Crystal record: Cu2InBTe4 (I-4)

Cu2InBTe4 was derived from Cu2InBS4 (I-4; itself a constructed crystal) by replacing S by Te.

Structure relaxed by r2SCAN in the program VASP. Also run on that structure: G0W0@HSE06 (VASP). Relaxed separately: PBEsol (VASP) and the machine-learned potential SevenNet-0.

Computing times, on virtual CPUs of a shared Intel Xeon server
Method | k-points | One run
r2SCAN (VASP) | 6×6×6 | not given
r2SCAN (GPAW) | 6×6×6 | 12 min on 8 CPUs
PBEsol (VASP) | 6×6×6 | not given
r2SCAN+D3(BJ) (GPAW) | 6×6×6 | 6.7 min on 4 CPUs
TASK (GPAW) | 6×6×6 | 6.5 min on 2 CPUs
DD-r2SCANH (VASP) | 3×3×3 | not given
HSE06 (VASP) | 3×3×3 | not given
G0W0@HSE06 (VASP) | 3×3×3 | not given
evGW0@r2SCAN (VASP) | 3×3×3 | not given
SevenNet-0 | n/a | under 1 s on 1 CPU
One run is the wall time to compute the 8-atom cell from scratch, at fixed geometry with those k-points, plus any analysis of its bands, orbitals and charges, which differs between methods. One run of DD-r2SCANH (VASP) leaves out the run for its permittivity.

The G0W0@HSE06 k-mesh misses a band edge, which was reached by a step of 0.26 eV along the r2SCAN bands. Spin-orbit coupling is left out of the properties listed below, though the crystal holds Te.

The crystal is tetragonal (I-4). Its primitive cell in fractional coordinates:
a, b, c = 7.222, 7.222, 7.222 Å; α, β, γ = 131.47°, 131.47°, 71.07°
B 0.75 0.25 0.5
Te 0.6497 0.1141 0.0435
Te 0.8859 0.9295 0.5356
Te 0.0705 0.6062 0.9565
Te 0.3938 0.3503 0.4644
Cu 0 0 0
Cu 0.25 0.75 0.5
In 0.5 0.5 0

In has 4 Te at 2.79 Å; Cu has 4 Te at 2.56 to 2.63 Å; B has 4 Te at 2.32 Å.

At 0 K, SevenNet-0 finds no imaginary vibration in a supercell of 64 atoms.

Property | r2SCAN | G0W0@HSE06 | PBEsol | SevenNet-0
Band gap (eV) | 1.04 | 1.61 | 0.70 | n/a
Formation energy (eV/atom) | −0.103 | n/a | −0.002 | −0.074
Volume per atom (Å³) | 25.88 | n/a | 25.25 | 26.44
Bulk modulus (GPa) | n/a | n/a | n/a | 52
Harmonic-mean hole mass (m_e) | 0.20 | n/a | 0.15 | n/a

In r2SCAN the gap is indirect; the valence edge is mainly Te p and Cu d; the conduction edge is mainly In s and Te p. The self-consistent evGW0@r2SCAN in the program VASP gives a band gap of 1.37 eV.